Relaxed structures from a DFT study of S substituting for Ti at the coincidence interface of C54 TiSi2(001) with Ti-terminated TiN(111)

They can include metastable forms and reference structures, such as a clean host or a free molecule. Learned potentials proposed many of the starting structures, and made any amorphous part.

A slab (N57SSi84Ti117, net moment 9.8 μB), relaxed in r2SCAN with the first 59 atoms held:
259
Lattice="11.873 4.1324 0 2.3153 12.3972 0 0 0 33.44" pbc="T T F"
N 5.993 2.881 12.629
N 10.833 10.036 12.637
N 9.554 12.662 12.638
N 11.152 15.067 12.637
N 1.489 0.721 12.671
N 3.136 3.07 12.661
N 10.489 5.062 12.72
N 7.623 5.269 12.656
N 4.684 5.479 12.679
N 1.853 5.725 12.714
N 12.097 7.457 12.729
N 9.222 7.666 12.7
N 6.315 7.886 12.724
N 3.45 8.088 12.681
N 7.937 10.29 12.687
N 5.061 10.464 12.736
N 2.166 10.709 12.698
N 12.441 12.46 12.67
N 6.671 12.865 12.661
Ti 6.109 4.567 13.722
Ti 10.93 11.698 13.731
Ti 4.564 2.109 13.843
Ti 7.717 6.919 13.849
Ti 9.324 9.356 13.83
Ti 5.141 12.143 13.834
Ti 1.655 2.391 13.873
Ti 8.968 4.285 13.901
Ti 3.227 4.673 13.916
Ti 4.81 7.104 13.888
Ti 1.941 7.447 13.91
Ti 12.232 9.164 13.885
Ti 3.497 9.743 13.884
Ti 8.077 11.992 13.892
Ti 2.341 12.381 13.874
Ti 12.467 14.15 13.855
Ti 9.672 14.332 13.866
Ti 10.572 6.721 13.986
Ti 6.492 9.552 13.988
Si 6.182 6.657 16.047
Si 10.833 9.557 16.049
Si 13.532 13.508 16.039
Si 8.488 13.602 16.032
Si 1.203 1.204 16.094
Si 3.486 2.709 16.054
Si 8.522 5.519 16.061
Si 8.543 10.79 16.062
Si 3.856 11.013 16.078
Si 10.798 15.091 16.07
Ti 6.071 3.892 16.218
Si 3.765 5.577 16.19
Si 1.316 6.602 16.196
Ti 10.915 12.4 16.217
Ti 1.279 3.96 16.28
Ti 10.782 3.991 16.3
Ti 3.899 8.213 16.301
Ti 8.494 8.15 16.286
Ti 6.212 12.269 16.264
Si 6.184 9.599 16.443
Si 10.831 6.714 16.457
Ti 4.488 2.155 6.504
Ti 1.608 2.373 6.511
Ti 8.991 4.333 6.507
Ti 6.106 4.551 6.503
Ti 3.222 4.767 6.507
Ti 10.603 6.722 6.513
Ti 7.722 6.941 6.51
Ti 4.84 7.161 6.512
Ti 1.958 7.377 6.51
Ti 12.215 9.114 6.511
Ti 9.335 9.328 6.511
Ti 6.455 9.548 6.514
Ti 3.575 9.77 6.515
Ti 10.95 11.723 6.502
Ti 8.069 11.939 6.505
Ti 5.189 12.158 6.512
Ti 2.312 12.38 6.511
Ti 12.569 14.12 6.505
Ti 9.687 14.336 6.499
N 2.988 1.429 7.669
N 7.487 3.607 7.662
N 4.602 3.824 7.663
N 1.723 4.041 7.671
N 11.983 5.781 7.675
N 9.105 5.998 7.674
N 6.219 6.217 7.67
N 3.337 6.436 7.67
N 10.717 8.386 7.674
N 7.835 8.604 7.674
N 4.955 8.823 7.676
N 2.077 9.044 7.672
N 12.332 10.782 7.669
N 9.449 10.995 7.667
N 6.569 11.213 7.671
N 3.691 11.435 7.677
N 11.066 13.393 7.661
N 8.183 13.608 7.662
N 12.685 15.787 7.67
Ti 1.488 0.704 8.904
Ti 5.984 2.88 8.884
Ti 3.102 3.097 8.897
Ti 10.485 5.057 8.91
Ti 7.602 5.276 8.893
Ti 4.717 5.491 8.892
Ti 1.841 5.707 8.904
Ti 12.099 7.447 8.909
Ti 9.216 7.665 8.908
Ti 6.334 7.882 8.91
Ti 3.455 8.1 8.91
Ti 10.832 10.054 8.895
Ti 7.947 10.27 8.903
Ti 5.069 10.488 8.909
Ti 2.19 10.711 8.903
Ti 12.447 12.45 8.89
Ti 9.564 12.664 8.885
Ti 6.682 12.879 8.895
Ti 11.183 15.062 8.893
N 4.486 2.15 10.164
N 1.604 2.374 10.187
N 8.989 4.336 10.173
N 6.1 4.553 10.16
N 3.214 4.766 10.177
N 10.604 6.72 10.19
N 7.723 6.94 10.186
N 4.831 7.161 10.185
N 1.955 7.378 10.178
N 12.216 9.111 10.184
N 9.33 9.321 10.183
N 6.448 9.542 10.195
N 3.571 9.766 10.191
N 10.947 11.72 10.165
N 8.058 11.936 10.171
N 5.184 12.152 10.183
N 12.565 14.125 10.172
N 9.678 14.332 10.156
N 14.18 16.515 10.19
Ti 7.493 3.609 11.426
Ti 4.593 3.826 11.432
Ti 6.208 6.224 11.443
Ti 12.336 10.777 11.444
Ti 9.438 10.984 11.431
Ti 11.062 13.397 11.428
Ti 8.186 13.605 11.437
Ti 2.983 1.427 11.451
Ti 1.724 4.044 11.482
Ti 11.985 5.787 11.489
Ti 9.107 5.997 11.475
Ti 3.337 6.426 11.472
Ti 10.723 8.378 11.472
Ti 7.82 8.6 11.484
Ti 4.952 8.828 11.498
Ti 2.056 9.044 11.457
Ti 6.563 11.204 11.478
Ti 3.681 11.436 11.461
Ti 12.684 15.79 11.473
Ti 4.928 1.939 18.235
Ti 12.069 14.343 18.235
Si 7.37 3.341 18.286
Si 2.589 3.355 18.337
Si 4.877 4.691 18.309
Ti 7.313 6.078 18.319
Si 2.54 8.795 18.34
Ti 9.692 10.207 18.313
Si 2.579 11.589 18.329
Si 12.118 11.6 18.306
Si 9.618 12.944 18.286
Si 4.852 12.961 18.305
Si 9.641 4.723 18.386
Ti 2.559 6.075 18.389
Ti 12.092 6.053 18.423
Si 4.994 7.466 18.415
Si 9.689 7.471 18.431
Si 7.312 8.813 18.425
Si 12.01 8.813 18.395
Ti 4.899 10.229 18.41
Si 7.353 11.556 18.362
Si 4.99 3.316 20.432
Si 7.242 12.959 20.444
Si 12.007 12.963 20.433
Ti 9.659 14.339 20.435
Si 0.173 0.516 20.517
Ti 2.574 1.946 20.478
Si 2.534 4.681 20.492
Si 7.291 4.659 20.451
Ti 4.936 6.051 20.5
Ti 9.687 6.069 20.535
Si 2.595 7.471 20.497
Si 7.338 7.45 20.524
Si 12.088 7.472 20.51
Si 4.895 8.813 20.528
Si 9.644 8.838 20.513
Ti 2.552 10.201 20.485
Ti 7.305 10.217 20.519
Ti 12.058 10.231 20.488
Si 4.945 11.642 20.504
Si 9.721 11.621 20.457
Si 12.074 15.716 20.451
Si 1.361 2.628 22.62
Si 6.123 2.615 22.566
Ti 3.772 4.012 22.595
Ti 8.538 4.014 22.592
Si 6.19 5.347 22.577
Si 1.404 5.392 22.602
Si 10.942 5.406 22.622
Si 3.722 6.767 22.625
Ti 6.118 8.143 22.644
Ti 10.864 8.15 22.625
Si 6.032 10.898 22.607
Si 10.804 10.879 22.599
Ti 8.457 12.255 22.595
Ti 13.233 12.28 22.599
Si 6.124 13.658 22.599
Si 10.88 13.657 22.561
Si 13.201 15.019 22.603
Si 8.466 6.766 22.669
Si 3.771 9.549 22.667
Si 8.503 9.51 22.652
Ti 3.711 12.261 22.661
Si 3.724 2.63 24.702
Si 6.103 6.581 24.711
Si 1.354 6.746 24.718
Si 10.842 6.767 24.741
Ti 10.87 12.287 24.729
Si 8.512 13.655 24.68
Si 13.312 13.657 24.717
Si 10.855 15.008 24.698
Si 1.388 1.256 24.775
Ti 1.372 4.03 24.768
Ti 6.142 3.971 24.759
Ti 10.941 4.01 24.762
Si 3.787 5.423 24.758
Si 8.566 5.366 24.766
Ti 3.784 8.107 24.804
Si 10.856 9.536 24.757
Si 6.084 9.688 24.758
Si 8.396 10.843 24.767
Ti 6.139 12.319 24.784
Ti 8.399 8.151 24.867
Si 3.861 10.862 24.903
Si 5.922 8.092 26.519
Si 2.623 0.932 26.839
Ti 5.015 2.017 26.782
Si 7.5 3.248 26.828
Si 2.343 8.713 26.847
Si 12.116 11.504 26.828
Si 9.595 13.101 26.817
Ti 12.013 14.24 26.826
Si 2.763 3.365 26.857
Si 9.66 4.613 26.877
Si 4.873 4.85 26.881
Ti 2.486 5.991 26.875
Ti 7.374 5.984 26.929
Ti 12.042 6.093 26.885
Si 9.82 7.406 26.894
Si 11.952 8.857 26.873
Ti 9.704 10.288 26.9
Si 2.471 11.262 26.862
Si 7.589 11.725 26.896
Si 7.933 8.569 27.607
S 3.508 12.559 28.351

A slab (N57Si84Ti118, net moment 9.9 μB), relaxed in r2SCAN with the first 59 atoms held:
259
Lattice="11.873 4.1324 0 2.3153 12.3972 0 0 0 33.44" pbc="T T F"
N 5.993 2.881 12.629
N 10.833 10.036 12.637
N 9.554 12.662 12.638
N 11.152 15.067 12.637
N 1.489 0.721 12.671
N 3.136 3.07 12.661
N 10.489 5.062 12.72
N 7.623 5.269 12.656
N 4.684 5.479 12.679
N 1.853 5.725 12.714
N 12.097 7.457 12.729
N 9.222 7.666 12.7
N 6.315 7.886 12.724
N 3.45 8.088 12.681
N 7.937 10.29 12.687
N 5.061 10.464 12.736
N 2.166 10.709 12.698
N 12.441 12.46 12.67
N 6.671 12.865 12.661
Ti 6.109 4.567 13.722
Ti 10.93 11.698 13.731
Ti 4.564 2.109 13.843
Ti 7.717 6.919 13.849
Ti 9.324 9.356 13.83
Ti 5.141 12.143 13.834
Ti 1.655 2.391 13.873
Ti 8.968 4.285 13.901
Ti 3.227 4.673 13.916
Ti 4.81 7.104 13.888
Ti 1.941 7.447 13.91
Ti 12.232 9.164 13.885
Ti 3.497 9.743 13.884
Ti 8.077 11.992 13.892
Ti 2.341 12.381 13.874
Ti 12.467 14.15 13.855
Ti 9.672 14.332 13.866
Ti 10.572 6.721 13.986
Ti 6.492 9.552 13.988
Si 6.182 6.657 16.047
Si 10.833 9.557 16.049
Si 13.532 13.508 16.039
Si 8.488 13.602 16.032
Si 1.203 1.204 16.094
Si 3.486 2.709 16.054
Si 8.522 5.519 16.061
Si 8.543 10.79 16.062
Si 3.856 11.013 16.078
Si 10.798 15.091 16.07
Ti 6.071 3.892 16.218
Si 3.765 5.577 16.19
Si 1.316 6.602 16.196
Ti 10.915 12.4 16.217
Ti 1.279 3.96 16.28
Ti 10.782 3.991 16.3
Ti 3.899 8.213 16.301
Ti 8.494 8.15 16.286
Ti 6.212 12.269 16.264
Si 6.184 9.599 16.443
Si 10.831 6.714 16.457
Ti 4.488 2.155 6.504
Ti 1.608 2.373 6.511
Ti 8.991 4.333 6.507
Ti 6.106 4.551 6.503
Ti 3.222 4.767 6.507
Ti 10.603 6.722 6.513
Ti 7.722 6.941 6.51
Ti 4.84 7.161 6.512
Ti 1.958 7.377 6.51
Ti 12.215 9.114 6.511
Ti 9.335 9.328 6.511
Ti 6.455 9.548 6.514
Ti 3.575 9.77 6.515
Ti 10.95 11.723 6.502
Ti 8.069 11.939 6.505
Ti 5.189 12.158 6.512
Ti 2.312 12.379 6.511
Ti 12.569 14.119 6.505
Ti 9.687 14.336 6.499
N 2.988 1.429 7.669
N 7.487 3.607 7.662
N 4.602 3.824 7.663
N 1.723 4.041 7.671
N 11.983 5.781 7.675
N 9.105 5.998 7.674
N 6.219 6.217 7.67
N 3.337 6.436 7.67
N 10.717 8.386 7.674
N 7.835 8.604 7.674
N 4.955 8.823 7.676
N 2.077 9.044 7.673
N 12.332 10.782 7.669
N 9.449 10.995 7.667
N 6.569 11.213 7.671
N 3.691 11.435 7.677
N 11.066 13.393 7.662
N 8.183 13.608 7.662
N 12.685 15.787 7.67
Ti 1.488 0.704 8.904
Ti 5.984 2.88 8.884
Ti 3.102 3.097 8.897
Ti 10.485 5.057 8.91
Ti 7.602 5.276 8.893
Ti 4.717 5.49 8.892
Ti 1.841 5.707 8.904
Ti 12.099 7.447 8.909
Ti 9.216 7.665 8.908
Ti 6.334 7.882 8.91
Ti 3.455 8.1 8.91
Ti 10.832 10.054 8.895
Ti 7.947 10.27 8.903
Ti 5.069 10.488 8.909
Ti 2.19 10.711 8.903
Ti 12.447 12.45 8.89
Ti 9.564 12.664 8.885
Ti 6.682 12.879 8.895
Ti 11.183 15.062 8.893
N 4.486 2.15 10.164
N 1.604 2.374 10.187
N 8.989 4.336 10.173
N 6.1 4.553 10.16
N 3.214 4.766 10.177
N 10.604 6.72 10.19
N 7.723 6.94 10.186
N 4.831 7.16 10.185
N 1.955 7.378 10.178
N 12.216 9.111 10.184
N 9.33 9.321 10.183
N 6.448 9.542 10.194
N 3.571 9.765 10.191
N 10.947 11.72 10.165
N 8.058 11.936 10.171
N 5.184 12.152 10.183
N 12.565 14.125 10.173
N 9.678 14.332 10.156
N 14.18 16.515 10.19
Ti 7.493 3.609 11.425
Ti 4.593 3.826 11.432
Ti 6.208 6.224 11.443
Ti 12.336 10.777 11.444
Ti 9.438 10.984 11.431
Ti 11.062 13.396 11.429
Ti 8.186 13.605 11.437
Ti 2.983 1.427 11.451
Ti 1.724 4.044 11.482
Ti 11.985 5.787 11.489
Ti 9.107 5.997 11.475
Ti 3.337 6.426 11.472
Ti 10.723 8.378 11.472
Ti 7.82 8.6 11.484
Ti 4.952 8.828 11.498
Ti 2.057 9.044 11.457
Ti 6.563 11.204 11.478
Ti 3.681 11.436 11.461
Ti 12.684 15.79 11.473
Ti 4.931 1.941 18.234
Ti 12.068 14.343 18.234
Si 7.37 3.344 18.291
Si 2.593 3.359 18.334
Si 4.877 4.692 18.311
Ti 7.315 6.077 18.322
Si 2.537 8.792 18.337
Ti 9.692 10.207 18.317
Si 2.576 11.589 18.322
Si 12.118 11.601 18.308
Si 9.619 12.945 18.29
Si 4.857 12.962 18.299
Si 9.643 4.728 18.384
Ti 2.559 6.076 18.388
Ti 12.094 6.058 18.421
Si 4.994 7.457 18.412
Si 9.691 7.476 18.433
Si 7.313 8.811 18.426
Si 12.011 8.818 18.396
Ti 4.898 10.226 18.408
Si 7.352 11.554 18.362
Si 4.989 3.321 20.433
Si 7.252 12.958 20.44
Si 12.005 12.965 20.43
Ti 9.656 14.341 20.443
Si 12.062 15.719 20.445
Si 0.163 0.522 20.499
Ti 2.568 1.949 20.467
Si 2.533 4.682 20.495
Si 7.28 4.663 20.465
Ti 4.936 6.053 20.506
Ti 9.679 6.075 20.534
Si 7.344 7.45 20.528
Si 2.592 7.47 20.495
Si 12.087 7.48 20.509
Si 4.909 8.808 20.515
Si 9.643 8.838 20.528
Ti 2.556 10.201 20.474
Ti 7.315 10.212 20.523
Ti 12.059 10.232 20.493
Si 4.955 11.636 20.487
Si 9.723 11.62 20.467
Si 1.369 2.633 22.623
Si 6.123 2.639 22.579
Ti 3.781 4.028 22.599
Ti 8.539 4.017 22.598
Si 1.41 5.393 22.609
Si 6.201 5.385 22.601
Si 10.938 5.417 22.602
Si 3.71 6.777 22.628
Ti 6.115 8.134 22.642
Ti 10.877 8.153 22.633
Si 3.759 9.523 22.642
Si 6.047 10.88 22.588
Si 10.807 10.877 22.608
Ti 3.721 12.278 22.612
Ti 8.46 12.261 22.602
Ti 13.221 12.271 22.591
Si 10.875 13.644 22.574
Si 6.125 13.667 22.562
Si 13.192 15.009 22.568
Si 8.467 6.775 22.695
Si 8.519 9.521 22.691
Si 1.465 1.27 24.746
Si 3.76 2.608 24.691
Ti 10.919 4.003 24.689
Si 10.895 6.743 24.744
Si 1.362 6.757 24.72
Si 6.149 9.638 24.734
Si 3.676 10.895 24.746
Ti 6.085 12.288 24.698
Si 8.502 13.684 24.697
Si 13.278 13.651 24.718
Si 10.834 14.991 24.707
Ti 1.383 4.02 24.789
Ti 6.162 4.011 24.787
Si 3.785 5.435 24.757
Si 8.6 5.367 24.784
Si 6.1 6.659 24.764
Ti 3.788 8.142 24.82
Si 10.839 9.533 24.771
Si 8.391 10.9 24.828
Ti 10.835 12.273 24.757
Ti 8.444 8.15 24.927
Si 6.024 8.152 26.657
Ti 5.036 2.063 26.825
Si 7.524 3.236 26.838
Si 2.781 3.281 26.803
Si 2.411 8.817 26.831
Si 12.161 11.533 26.825
Si 9.485 13.019 26.83
Ti 12.024 14.256 26.848
Si 9.793 4.56 26.921
Si 4.859 4.926 26.869
Ti 2.47 5.986 26.876
Ti 7.4 5.972 26.936
Ti 12.172 6.034 26.862
Si 9.904 7.206 26.935
Si 11.918 8.884 26.885
Ti 9.684 10.308 26.915
Ti 4.842 10.395 26.894
Si 2.443 11.572 26.876
Si 5.071 13.08 26.905
Si 7.192 11.764 26.997
Si 8.104 8.442 27.728

A slab (N57SSi84Ti117, net moment 9.1 μB), relaxed in r2SCAN with the first 59 atoms held:
259
Lattice="11.873 4.1324 0 2.3153 12.3972 0 0 0 33.44" pbc="T T F"
N 5.993 2.881 12.629
N 10.833 10.036 12.637
N 9.554 12.662 12.638
N 11.152 15.067 12.637
N 1.489 0.721 12.671
N 3.136 3.07 12.661
N 10.489 5.062 12.72
N 7.623 5.269 12.656
N 4.684 5.479 12.679
N 1.853 5.725 12.714
N 12.097 7.457 12.729
N 9.222 7.666 12.7
N 6.315 7.886 12.724
N 3.45 8.088 12.681
N 7.937 10.29 12.687
N 5.061 10.464 12.736
N 2.166 10.709 12.698
N 12.441 12.46 12.67
N 6.671 12.865 12.661
Ti 6.109 4.567 13.722
Ti 10.93 11.698 13.731
Ti 4.564 2.109 13.843
Ti 7.717 6.919 13.849
Ti 9.324 9.356 13.83
Ti 5.141 12.143 13.834
Ti 1.655 2.391 13.873
Ti 8.968 4.285 13.901
Ti 3.227 4.673 13.916
Ti 4.81 7.104 13.888
Ti 1.941 7.447 13.91
Ti 12.232 9.164 13.885
Ti 3.497 9.743 13.884
Ti 8.077 11.992 13.892
Ti 2.341 12.381 13.874
Ti 12.467 14.15 13.855
Ti 9.672 14.332 13.866
Ti 10.572 6.721 13.986
Ti 6.492 9.552 13.988
Si 6.182 6.657 16.047
Si 10.833 9.557 16.049
Si 13.532 13.508 16.039
Si 8.488 13.602 16.032
Si 1.203 1.204 16.094
Si 3.486 2.709 16.054
Si 8.522 5.519 16.061
Si 8.543 10.79 16.062
Si 3.856 11.013 16.078
Si 10.798 15.091 16.07
Ti 6.071 3.892 16.218
Si 3.765 5.577 16.19
Si 1.316 6.602 16.196
Ti 10.915 12.4 16.217
Ti 1.279 3.96 16.28
Ti 10.782 3.991 16.3
Ti 3.899 8.213 16.301
Ti 8.494 8.15 16.286
Ti 6.212 12.269 16.264
Si 6.184 9.599 16.443
Si 10.831 6.714 16.457
S 10.502 5.054 4.742
Ti 4.491 2.159 6.509
Ti 1.629 2.382 6.512
Ti 8.992 4.336 6.49
Ti 6.107 4.553 6.508
Ti 3.226 4.767 6.506
Ti 10.602 6.719 6.497
Ti 7.703 6.955 6.512
Ti 4.837 7.164 6.511
Ti 1.956 7.373 6.509
Ti 12.216 9.111 6.516
Ti 9.332 9.328 6.514
Ti 6.45 9.55 6.519
Ti 3.572 9.77 6.52
Ti 10.952 11.718 6.507
Ti 8.069 11.939 6.502
Ti 5.189 12.161 6.516
Ti 12.567 14.096 6.506
Ti 9.688 14.334 6.502
Ti 14.183 16.514 6.495
N 2.99 1.43 7.673
N 7.47 3.599 7.663
N 4.603 3.824 7.669
N 1.724 4.041 7.674
N 11.986 5.782 7.657
N 9.102 6 7.655
N 6.218 6.218 7.674
N 3.337 6.436 7.673
N 10.718 8.405 7.675
N 7.834 8.605 7.679
N 4.954 8.824 7.681
N 2.076 9.043 7.676
N 12.332 10.781 7.674
N 9.449 10.995 7.67
N 6.569 11.212 7.674
N 3.708 11.424 7.679
N 11.066 13.391 7.666
N 8.182 13.608 7.665
N 12.685 15.785 7.651
Ti 1.486 0.703 8.901
Ti 5.986 2.88 8.886
Ti 3.1 3.097 8.901
Ti 10.484 5.057 8.897
Ti 7.604 5.275 8.89
Ti 4.718 5.492 8.895
Ti 1.842 5.705 8.906
Ti 12.097 7.446 8.906
Ti 9.219 7.664 8.905
Ti 6.334 7.88 8.914
Ti 3.454 8.1 8.912
Ti 10.831 10.053 8.897
Ti 7.949 10.27 8.906
Ti 5.069 10.489 8.911
Ti 2.19 10.713 8.9
Ti 12.448 12.451 8.894
Ti 9.563 12.666 8.887
Ti 6.681 12.877 8.898
Ti 11.183 15.065 8.889
N 4.485 2.15 10.167
N 1.602 2.374 10.187
N 8.99 4.337 10.17
N 6.101 4.553 10.16
N 3.214 4.766 10.179
N 10.603 6.719 10.186
N 7.724 6.938 10.185
N 4.83 7.161 10.187
N 1.955 7.378 10.181
N 12.216 9.11 10.184
N 9.331 9.32 10.183
N 6.448 9.542 10.197
N 3.57 9.766 10.191
N 10.947 11.721 10.168
N 8.058 11.936 10.173
N 5.183 12.153 10.183
N 12.565 14.127 10.172
N 9.678 14.333 10.156
N 14.179 16.515 10.187
Ti 2.982 1.427 11.45
Ti 7.494 3.609 11.425
Ti 4.593 3.826 11.432
Ti 6.209 6.223 11.443
Ti 12.337 10.778 11.444
Ti 9.438 10.984 11.432
Ti 11.063 13.398 11.427
Ti 8.185 13.605 11.438
Ti 1.723 4.043 11.482
Ti 11.984 5.787 11.486
Ti 9.107 5.996 11.472
Ti 3.337 6.426 11.473
Ti 10.722 8.378 11.471
Ti 7.821 8.599 11.483
Ti 4.953 8.828 11.499
Ti 2.056 9.045 11.457
Ti 6.563 11.203 11.479
Ti 3.681 11.436 11.46
Ti 12.684 15.791 11.471
Ti 4.928 1.937 18.233
Ti 12.068 14.343 18.244
Si 7.367 3.336 18.296
Si 2.588 3.353 18.335
Si 4.874 4.683 18.304
Ti 7.311 6.071 18.32
Si 2.54 8.802 18.343
Ti 9.697 10.211 18.314
Si 2.577 11.588 18.33
Si 12.126 11.613 18.316
Si 9.621 12.948 18.294
Si 4.853 12.961 18.302
Si 9.637 4.71 18.394
Ti 2.562 6.08 18.389
Ti 12.088 6.052 18.424
Si 4.996 7.466 18.399
Si 9.684 7.47 18.428
Si 7.319 8.815 18.421
Si 12.013 8.816 18.393
Ti 4.903 10.232 18.407
Si 7.359 11.559 18.359
Si 4.997 3.315 20.43
Si 7.244 12.956 20.446
Si 0.155 0.518 20.517
Ti 2.58 1.939 20.473
Si 2.541 4.678 20.485
Si 7.288 4.654 20.473
Ti 4.936 6.052 20.477
Ti 9.692 6.066 20.528
Si 7.332 7.447 20.499
Si 2.578 7.48 20.504
Si 12.089 7.474 20.503
Si 4.898 8.812 20.503
Si 9.659 8.843 20.503
Ti 2.539 10.213 20.492
Ti 7.3 10.223 20.516
Ti 12.059 10.232 20.491
Si 4.956 11.634 20.507
Si 9.734 11.625 20.463
Si 11.997 12.968 20.474
Ti 9.666 14.332 20.453
Si 12.073 15.715 20.487
Si 1.358 2.608 22.59
Si 6.129 2.609 22.564
Ti 3.774 3.997 22.594
Ti 8.503 3.98 22.643
Si 1.401 5.38 22.585
Si 6.167 5.406 22.581
Si 3.723 6.748 22.587
Si 8.479 6.77 22.61
Ti 6.118 8.148 22.62
Ti 10.875 8.143 22.619
Si 3.75 9.54 22.602
Si 8.526 9.54 22.603
Si 6.06 10.896 22.636
Si 10.841 10.903 22.628
Ti 3.707 12.268 22.635
Ti 8.486 12.281 22.595
Ti 13.245 12.307 22.647
Si 6.132 13.653 22.611
Si 10.915 5.381 22.652
Si 10.909 13.685 22.651
Si 13.157 14.999 22.671
Si 1.385 1.28 24.731
Si 3.714 2.627 24.739
Ti 1.381 3.985 24.716
Ti 6.136 4.004 24.687
Si 3.811 5.39 24.739
Si 8.444 5.436 24.717
Si 1.441 6.711 24.706
Ti 3.748 8.139 24.703
Ti 8.501 8.171 24.73
Si 10.947 9.525 24.749
Si 3.732 10.853 24.727
Si 8.492 10.884 24.719
Si 8.468 13.693 24.697
Ti 10.903 4.032 24.846
Si 6.07 6.753 24.755
Si 10.805 6.763 24.761
Si 6.169 9.527 24.764
Ti 6.097 12.278 24.814
Ti 10.851 12.252 24.829
Si 13.151 13.676 24.974
Si 10.914 15.002 24.967
Si 9.441 4.861 26.811
Ti 9.784 10.275 26.839
Si 12.312 11.417 26.801
Si 2.774 11.486 26.844
Si 9.423 13.07 26.818
Ti 4.893 1.904 26.851
Si 2.563 3.34 26.893
Si 7.213 3.4 26.936
Si 4.958 4.618 26.857
Ti 2.631 6.029 26.898
Ti 11.974 6.019 26.854
Ti 7.252 6.119 26.909
Si 4.925 7.527 26.871
Si 9.677 7.551 26.917
Si 2.662 8.745 26.944
Si 12.079 8.738 26.908
Si 7.327 8.815 26.911
Ti 4.986 10.245 26.873
Si 7.465 11.459 26.861
Si 4.732 13.094 26.867
